Relaxed crystal structures

Nd4O4Se3 (Amm2), relaxed in r2SCAN:
{"group": "Amm2", "cell": {"a": 8.494, "b": 4.016, "c": 12.955}, "sites": [["Nd", "2a", 0, 0, 0], ["Nd", "2b", 0.5, 0, 0.017], ["Nd", "4c", 0.2367, 0, 0.6827], ["O", "2a", 0, 0, 0.5875], ["O", "2b", 0.5, 0, 0.6151], ["O", "4c", 0.244, 0, 0.087], ["Se", "2a", 0, 0, 0.3112], ["Se", "4c", 0.3541, 0, 0.3551]]}

Sb4O4Se3 (Amm2), relaxed in r2SCAN:
{"group": "Amm2", "cell": {"a": 8.118, "b": 3.766, "c": 13.7}, "sites": [["Sb", "2a", 0, 0, 0], ["Sb", "2b", 0.5, 0, 0.011], ["Sb", "4c", 0.231, 0, 0.6805], ["O", "2a", 0, 0, 0.5682], ["O", "2b", 0.5, 0, 0.5907], ["O", "4c", 0.2414, 0, 0.0702], ["Se", "2a", 0, 0, 0.2668], ["Se", "4c", 0.3527, 0, 0.331]]}

Bi4O4S3 (Amm2), relaxed in r2SCAN:
{"group": "Amm2", "cell": {"a": 8.235, "b": 3.87, "c": 12.921}, "sites": [["Bi", "2a", 0, 0, 0], ["Bi", "2b", 0.5, 0, 0.0186], ["Bi", "4c", 0.2298, 0, 0.6979], ["O", "2a", 0, 0, 0.5871], ["O", "2b", 0.5, 0, 0.6164], ["O", "4c", 0.241, 0, 0.0888], ["S", "2a", 0, 0, 0.3008], ["S", "4c", 0.3715, 0, 0.3498]]}

Bi4O4Te3 (Amm2), relaxed in r2SCAN:
{"group": "Amm2", "cell": {"a": 8.807, "b": 3.991, "c": 13.901}, "sites": [["Bi", "2a", 0, 0, 0], ["Bi", "2b", 0.5, 0, 0.0148], ["Bi", "4c", 0.2354, 0, 0.6701], ["O", "2a", 0, 0, 0.5748], ["O", "2b", 0.5, 0, 0.6057], ["O", "4c", 0.2372, 0, 0.076], ["Te", "2a", 0, 0, 0.2849], ["Te", "4c", 0.3391, 0, 0.3516]]}
